Relaxed structures from a DFT study of Cl substituting for Ni at the coincidence interface of NiAl(110) with two sheets of graphene

They can include metastable forms and reference structures, such as a clean host or a free molecule. Learned potentials proposed many of the starting structures, and made any amorphous part.

A slab (Al54C80ClNi53), relaxed in r2SCAN+rVV10 with the first 58 atoms held:
188
Lattice="8.5725 0 0 0 12.1234 0 0 0 30.2" pbc="T T F"
C 2.044 1.199 9.864
C 3.47 1.199 9.864
C 6.331 1.199 9.865
C 7.757 1.199 9.866
C 1.327 2.412 9.865
C 4.187 2.412 9.863
C 5.614 2.412 9.862
C 8.474 2.412 9.865
C 2.045 3.624 9.863
C 3.47 3.624 9.86
C 6.331 3.624 9.861
C 7.756 3.624 9.864
C 1.327 4.836 9.861
C 4.188 4.836 9.86
C 5.614 4.836 9.861
C 8.475 4.836 9.862
C 2.044 6.049 9.86
C 3.47 6.049 9.861
C 6.331 6.049 9.863
C 7.757 6.049 9.862
C 1.327 7.261 9.861
C 4.188 7.262 9.86
C 5.614 7.262 9.861
C 8.475 7.261 9.862
C 2.045 8.473 9.863
C 3.47 8.473 9.86
C 6.331 8.473 9.861
C 7.756 8.473 9.864
C 1.327 9.686 9.865
C 4.187 9.686 9.863
C 5.614 9.685 9.862
C 8.474 9.686 9.865
C 2.044 10.899 9.864
C 3.47 10.899 9.864
C 6.331 10.898 9.865
C 7.757 10.898 9.866
C 1.327 12.11 9.864
C 4.188 12.11 9.863
C 5.613 12.11 9.865
C 8.475 12.11 9.866
Al 0.838 2.009 13.417
Al 3.696 2.007 13.418
Al 6.553 2.006 13.42
Al 0.839 6.049 13.422
Al 3.695 6.049 13.416
Al 6.554 6.049 13.416
Al 0.838 10.088 13.417
Al 3.696 10.09 13.418
Al 6.553 10.091 13.42
Ni 2.267 4.027 13.597
Ni 5.124 4.03 13.598
Ni 7.98 4.028 13.596
Ni 2.267 8.07 13.597
Ni 5.124 8.068 13.598
Ni 7.98 8.07 13.596
Ni 2.263 12.11 13.598
Ni 5.123 12.11 13.597
Ni 7.985 12.11 13.596
C 0.62 1.168 6.492
C 3.481 1.168 6.491
C 4.906 1.168 6.491
C 7.767 1.168 6.492
C 1.338 2.38 6.491
C 2.763 2.38 6.491
C 5.624 2.38 6.491
C 7.049 2.38 6.491
C 0.62 3.592 6.49
C 3.481 3.593 6.49
C 4.906 3.592 6.49
C 7.767 3.593 6.49
C 1.338 4.805 6.489
C 2.763 4.805 6.489
C 5.624 4.805 6.489
C 7.049 4.805 6.489
C 0.62 6.017 6.489
C 3.481 6.017 6.489
C 4.906 6.017 6.489
C 7.767 6.017 6.489
C 1.338 7.23 6.489
C 2.763 7.229 6.489
C 5.624 7.23 6.489
C 7.049 7.229 6.489
C 0.62 8.442 6.49
C 3.481 8.442 6.489
C 4.906 8.442 6.489
C 7.767 8.442 6.49
C 1.338 9.654 6.491
C 2.763 9.654 6.49
C 5.624 9.654 6.491
C 7.049 9.654 6.491
C 0.62 10.866 6.491
C 3.481 10.867 6.491
C 4.906 10.866 6.491
C 7.767 10.867 6.492
C 1.338 12.079 6.492
C 2.763 12.079 6.492
C 5.624 12.079 6.492
C 7.049 12.079 6.492
Ni 2.265 2.008 15.53
Ni 5.124 2.006 15.53
Ni 7.982 2.009 15.53
Al 0.837 4.032 15.513
Al 3.695 4.03 15.513
Al 6.552 4.031 15.513
Ni 2.268 6.049 15.546
Ni 5.123 6.049 15.544
Ni 7.981 6.05 15.545
Al 0.838 8.067 15.511
Al 3.695 8.069 15.512
Al 6.552 8.068 15.511
Ni 2.265 10.091 15.529
Ni 5.124 10.091 15.528
Ni 7.982 10.089 15.528
Al 0.837 12.111 15.508
Al 3.695 12.111 15.508
Al 6.553 12.111 15.506
Al 0.833 2.014 17.537
Al 3.697 2.011 17.536
Al 6.554 2.012 17.539
Ni 2.268 4.032 17.53
Ni 5.124 4.031 17.527
Ni 7.977 4.035 17.529
Ni 2.268 8.07 17.526
Ni 5.124 8.076 17.525
Ni 7.979 8.07 17.523
Al 0.836 10.091 17.537
Al 3.696 10.093 17.535
Al 6.555 10.093 17.538
Ni 2.263 12.114 17.52
Ni 5.128 12.114 17.522
Ni 7.98 12.115 17.509
Al 0.84 6.051 17.56
Al 3.701 6.051 17.564
Al 6.544 6.053 17.563
Ni 2.263 2.013 19.547
Al 0.834 12.113 19.541
Al 3.696 12.116 19.545
Al 6.556 12.112 19.548
Ni 5.131 2.019 19.559
Ni 7.976 2.015 19.566
Al 0.825 4.037 19.56
Al 3.705 4.034 19.561
Al 6.554 4.037 19.566
Ni 2.285 6.048 19.603
Ni 5.119 6.055 19.634
Ni 7.966 6.053 19.582
Al 0.837 8.066 19.552
Al 3.698 8.07 19.555
Al 6.555 8.072 19.558
Ni 2.267 10.093 19.553
Ni 5.126 10.096 19.556
Ni 7.983 10.093 19.563
Ni 2.266 4.04 21.538
Al 0.843 2.017 21.558
Al 3.683 2.002 21.553
Al 6.552 1.979 21.57
Ni 5.142 4.012 21.596
Ni 7.95 4.042 21.625
Al 0.828 6.045 21.576
Al 6.531 6.049 21.645
Ni 7.982 8.048 21.584
Ni 2.271 8.055 21.554
Ni 5.129 8.08 21.566
Al 0.844 10.078 21.565
Al 3.689 10.091 21.566
Al 6.557 10.11 21.567
Ni 2.26 12.108 21.55
Ni 5.112 12.105 21.568
Ni 7.998 12.112 21.564
Al 3.741 6.045 21.694
Ni 2.264 1.972 23.473
Ni 5.089 2.018 23.476
Ni 8.004 1.985 23.471
Ni 2.198 6.044 23.487
Ni 8.046 6.116 23.533
Ni 2.26 10.108 23.48
Ni 5.106 10.054 23.493
Ni 8.008 10.126 23.481
Al 3.634 4.004 23.619
Al 3.656 8.071 23.638
Al 6.589 8.166 23.594
Al 6.55 3.915 23.679
Al 0.87 3.991 23.665
Al 0.863 8.107 23.702
Al 0.846 12.111 23.691
Al 3.701 12.099 23.683
Al 6.537 12.111 23.679
Cl 6.632 5.505 25.291

A slab (Al54C80ClNi53), relaxed in r2SCAN+rVV10 with the first 58 atoms held:
188
Lattice="8.5725 0 0 0 12.1234 0 0 0 30.2" pbc="T T F"
C 2.044 1.199 9.864
C 3.47 1.199 9.864
C 6.331 1.199 9.865
C 7.757 1.199 9.866
C 1.327 2.412 9.865
C 4.187 2.412 9.863
C 5.614 2.412 9.862
C 8.474 2.412 9.865
C 2.045 3.624 9.863
C 3.47 3.624 9.86
C 6.331 3.624 9.861
C 7.756 3.624 9.864
C 1.327 4.836 9.861
C 4.188 4.836 9.86
C 5.614 4.836 9.861
C 8.475 4.836 9.862
C 2.044 6.049 9.86
C 3.47 6.049 9.861
C 6.331 6.049 9.863
C 7.757 6.049 9.862
C 1.327 7.261 9.861
C 4.188 7.262 9.86
C 5.614 7.262 9.861
C 8.475 7.261 9.862
C 2.045 8.473 9.863
C 3.47 8.473 9.86
C 6.331 8.473 9.861
C 7.756 8.473 9.864
C 1.327 9.686 9.865
C 4.187 9.686 9.863
C 5.614 9.685 9.862
C 8.474 9.686 9.865
C 2.044 10.899 9.864
C 3.47 10.899 9.864
C 6.331 10.898 9.865
C 7.757 10.898 9.866
C 1.327 12.11 9.864
C 4.188 12.11 9.863
C 5.613 12.11 9.865
C 8.475 12.11 9.866
Al 0.838 2.009 13.417
Al 3.696 2.007 13.418
Al 6.553 2.006 13.42
Al 0.839 6.049 13.422
Al 3.695 6.049 13.416
Al 6.554 6.049 13.416
Al 0.838 10.088 13.417
Al 3.696 10.09 13.418
Al 6.553 10.091 13.42
Ni 2.267 4.027 13.597
Ni 5.124 4.03 13.598
Ni 7.98 4.028 13.596
Ni 2.267 8.07 13.597
Ni 5.124 8.068 13.598
Ni 7.98 8.07 13.596
Ni 2.263 12.11 13.598
Ni 5.123 12.11 13.597
Ni 7.985 12.11 13.596
C 0.646 1.1 6.491
C 3.508 1.1 6.491
C 4.932 1.1 6.491
C 7.794 1.1 6.491
C 1.365 2.312 6.491
C 2.789 2.312 6.491
C 5.651 2.312 6.491
C 7.075 2.312 6.491
C 0.646 3.524 6.49
C 3.508 3.525 6.49
C 4.932 3.524 6.49
C 7.794 3.525 6.49
C 1.365 4.737 6.49
C 2.789 4.737 6.489
C 5.651 4.737 6.49
C 7.075 4.737 6.49
C 0.646 5.949 6.489
C 3.508 5.949 6.489
C 4.932 5.949 6.489
C 7.794 5.949 6.49
C 1.365 7.162 6.489
C 2.789 7.161 6.489
C 5.651 7.162 6.49
C 7.075 7.161 6.49
C 0.646 8.374 6.49
C 3.508 8.374 6.49
C 4.932 8.374 6.49
C 7.794 8.374 6.49
C 1.364 9.586 6.491
C 2.789 9.586 6.491
C 5.651 9.586 6.491
C 7.075 9.586 6.491
C 0.646 10.798 6.491
C 3.508 10.799 6.491
C 4.932 10.798 6.491
C 7.794 10.799 6.491
C 1.365 12.011 6.491
C 2.789 12.011 6.491
C 5.651 12.011 6.491
C 7.075 12.011 6.491
Ni 2.266 2.009 15.532
Ni 5.124 2.006 15.532
Ni 7.981 2.008 15.533
Al 0.837 4.028 15.511
Al 3.695 4.028 15.511
Al 6.552 4.028 15.511
Ni 2.267 6.048 15.531
Ni 7.98 6.048 15.533
Ni 5.124 6.05 15.532
Al 0.837 8.069 15.51
Al 3.695 8.07 15.511
Al 6.553 8.07 15.512
Ni 2.264 10.09 15.538
Ni 5.124 10.09 15.539
Ni 7.983 10.09 15.54
Al 0.837 12.111 15.511
Al 3.694 12.109 15.51
Al 6.554 12.109 15.51
Al 0.839 2.01 17.542
Al 3.697 2.008 17.543
Al 6.549 2.006 17.542
Ni 2.269 4.029 17.529
Ni 5.123 4.028 17.517
Ni 7.978 4.028 17.527
Al 0.839 6.047 17.541
Al 3.697 6.049 17.543
Al 6.549 6.05 17.543
Ni 2.264 8.067 17.522
Ni 5.122 8.074 17.522
Ni 7.985 8.068 17.526
Al 6.559 10.09 17.55
Ni 2.265 12.113 17.522
Ni 5.122 12.106 17.521
Ni 7.984 12.112 17.526
Al 0.842 10.09 17.553
Al 3.685 10.09 17.552
Ni 2.271 2.002 19.567
Ni 5.121 2.002 19.574
Ni 7.979 2.009 19.56
Al 0.84 4.029 19.557
Al 3.697 4.028 19.555
Al 6.546 4.028 19.554
Ni 7.979 6.047 19.56
Ni 2.271 6.055 19.566
Ni 5.121 6.054 19.574
Al 0.843 8.069 19.558
Al 3.695 8.073 19.554
Al 6.547 8.072 19.551
Ni 2.254 10.09 19.613
Ni 5.113 10.09 19.555
Ni 8.008 10.09 19.586
Al 0.843 12.111 19.558
Al 3.696 12.107 19.554
Al 6.547 12.108 19.551
Ni 7.98 8.079 21.543
Al 6.552 10.09 21.54
Ni 7.98 12.101 21.544
Al 0.831 2.013 21.573
Al 3.695 2.027 21.575
Al 6.553 1.999 21.577
Ni 2.26 4.029 21.585
Ni 5.131 4.028 21.582
Ni 7.974 4.028 21.562
Al 0.831 6.044 21.572
Al 3.695 6.029 21.575
Al 6.553 6.057 21.577
Ni 2.281 8.059 21.581
Ni 5.106 8.085 21.596
Al 3.683 10.09 21.598
Ni 2.281 12.12 21.58
Ni 5.107 12.095 21.596
Al 0.887 10.089 21.687
Ni 2.258 1.964 23.501
Ni 5.124 2.018 23.495
Ni 7.973 2.035 23.487
Ni 5.124 6.038 23.495
Ni 7.974 6.021 23.487
Ni 2.258 6.092 23.5
Ni 5.229 10.089 23.481
Ni 7.901 10.09 23.468
Al 3.705 0.029 23.64
Al 3.704 8.026 23.641
Al 0.779 8.059 23.62
Al 0.779 12.122 23.621
Al 6.574 0.023 23.689
Al 0.849 4.028 23.687
Al 3.676 4.028 23.698
Al 6.548 4.028 23.694
Al 6.576 8.033 23.688
Cl 3.588 10.083 25.121

A slab (Al54C80Ni54), relaxed in r2SCAN+rVV10 with the first 58 atoms held:
188
Lattice="8.5725 0 0 0 12.1234 0 0 0 30.2" pbc="T T F"
C 2.044 1.199 9.864
C 3.47 1.199 9.864
C 6.331 1.199 9.865
C 7.757 1.199 9.866
C 1.327 2.412 9.865
C 4.187 2.412 9.863
C 5.614 2.412 9.862
C 8.474 2.412 9.865
C 2.045 3.624 9.863
C 3.47 3.624 9.86
C 6.331 3.624 9.861
C 7.756 3.624 9.864
C 1.327 4.836 9.861
C 4.188 4.836 9.86
C 5.614 4.836 9.861
C 8.475 4.836 9.862
C 2.044 6.049 9.86
C 3.47 6.049 9.861
C 6.331 6.049 9.863
C 7.757 6.049 9.862
C 1.327 7.261 9.861
C 4.188 7.262 9.86
C 5.614 7.262 9.861
C 8.475 7.261 9.862
C 2.045 8.473 9.863
C 3.47 8.473 9.86
C 6.331 8.473 9.861
C 7.756 8.473 9.864
C 1.327 9.686 9.865
C 4.187 9.686 9.863
C 5.614 9.685 9.862
C 8.474 9.686 9.865
C 2.044 10.899 9.864
C 3.47 10.899 9.864
C 6.331 10.898 9.865
C 7.757 10.898 9.866
C 1.327 12.11 9.864
C 4.188 12.11 9.863
C 5.613 12.11 9.865
C 8.475 12.11 9.866
Al 0.838 2.009 13.417
Al 3.696 2.007 13.418
Al 6.553 2.006 13.42
Al 0.839 6.049 13.422
Al 3.695 6.049 13.416
Al 6.554 6.049 13.416
Al 0.838 10.088 13.417
Al 3.696 10.09 13.418
Al 6.553 10.091 13.42
Ni 2.267 4.027 13.597
Ni 5.124 4.03 13.598
Ni 7.98 4.028 13.596
Ni 2.267 8.07 13.597
Ni 5.124 8.068 13.598
Ni 7.98 8.07 13.596
Ni 2.263 12.11 13.598
Ni 5.123 12.11 13.597
Ni 7.985 12.11 13.596
C 0.64 1.171 6.482
C 3.502 1.171 6.482
C 4.926 1.171 6.482
C 7.788 1.172 6.483
C 1.359 2.384 6.482
C 2.783 2.384 6.481
C 5.645 2.384 6.482
C 7.07 2.384 6.482
C 0.64 3.596 6.481
C 3.502 3.596 6.481
C 4.926 3.596 6.481
C 7.788 3.596 6.481
C 1.359 4.809 6.48
C 2.783 4.808 6.48
C 5.645 4.809 6.48
C 7.07 4.808 6.48
C 0.64 6.021 6.48
C 3.502 6.021 6.48
C 4.926 6.021 6.48
C 7.788 6.021 6.48
C 1.359 7.233 6.48
C 2.783 7.233 6.48
C 5.645 7.233 6.481
C 7.07 7.233 6.481
C 0.64 8.445 6.481
C 3.502 8.446 6.481
C 4.926 8.445 6.481
C 7.788 8.445 6.481
C 1.359 9.658 6.482
C 2.783 9.658 6.482
C 5.645 9.658 6.482
C 7.07 9.658 6.482
C 0.64 10.87 6.483
C 3.502 10.87 6.483
C 4.926 10.87 6.483
C 7.788 10.87 6.483
C 1.359 12.083 6.483
C 2.783 12.082 6.483
C 5.645 12.083 6.483
C 7.07 12.082 6.483
Ni 2.266 2.002 15.533
Ni 5.124 2.002 15.533
Ni 7.982 2.002 15.533
Al 0.837 4.023 15.511
Al 3.695 4.023 15.512
Al 6.553 4.023 15.511
Ni 2.267 6.043 15.535
Ni 5.124 6.043 15.534
Ni 7.981 6.043 15.535
Al 0.837 8.063 15.511
Al 3.695 8.063 15.512
Al 6.553 8.063 15.512
Ni 2.266 10.084 15.533
Ni 5.124 10.084 15.533
Ni 7.982 10.084 15.533
Al 0.837 12.105 15.512
Al 3.695 12.105 15.511
Al 6.553 12.105 15.51
Al 0.837 1.996 17.544
Al 3.695 1.996 17.544
Al 6.553 1.996 17.544
Ni 2.266 4.016 17.526
Ni 5.124 4.016 17.525
Ni 7.981 4.016 17.525
Al 0.838 6.037 17.546
Al 3.695 6.037 17.546
Al 6.552 6.037 17.546
Ni 2.266 8.057 17.526
Ni 5.124 8.057 17.526
Ni 7.981 8.057 17.526
Al 0.838 10.077 17.544
Al 3.695 10.078 17.544
Al 6.553 10.078 17.544
Ni 2.266 12.098 17.525
Ni 5.124 12.098 17.524
Ni 7.981 12.098 17.525
Ni 2.266 1.989 19.571
Ni 5.124 1.988 19.571
Ni 7.981 1.988 19.571
Al 0.837 4.01 19.555
Al 3.695 4.01 19.555
Al 6.552 4.009 19.555
Ni 2.267 6.029 19.576
Ni 5.124 6.029 19.575
Ni 7.981 6.03 19.575
Al 0.838 8.05 19.555
Al 3.695 8.05 19.555
Al 6.552 8.05 19.555
Ni 2.266 10.07 19.571
Ni 5.124 10.071 19.572
Ni 7.982 10.07 19.571
Al 0.838 12.092 19.554
Al 3.695 12.092 19.554
Al 6.553 12.091 19.554
Al 0.838 1.984 21.584
Al 3.695 1.983 21.584
Al 6.553 1.982 21.584
Ni 2.267 4.004 21.568
Ni 5.124 4.002 21.568
Ni 7.981 4.003 21.568
Al 0.837 6.024 21.588
Al 3.697 6.024 21.589
Al 6.552 6.024 21.588
Ni 2.266 8.043 21.569
Ni 5.124 8.044 21.569
Ni 7.981 8.043 21.568
Al 0.838 10.064 21.584
Al 3.695 10.065 21.585
Al 6.553 10.066 21.584
Ni 2.266 12.085 21.567
Ni 5.123 12.085 21.567
Ni 7.983 12.085 21.567
Ni 2.266 1.979 23.495
Ni 5.123 1.978 23.494
Ni 7.982 1.978 23.495
Ni 2.267 6.02 23.498
Ni 5.126 6.02 23.501
Ni 7.979 6.019 23.498
Ni 2.266 10.061 23.495
Ni 5.124 10.062 23.495
Ni 7.982 10.062 23.495
Al 0.838 4 23.689
Al 3.695 3.999 23.69
Al 6.552 3.997 23.69
Al 0.837 8.041 23.69
Al 3.695 8.042 23.69
Al 6.553 8.043 23.69
Al 0.838 12.082 23.689
Al 3.695 12.082 23.689
Al 6.553 12.083 23.688
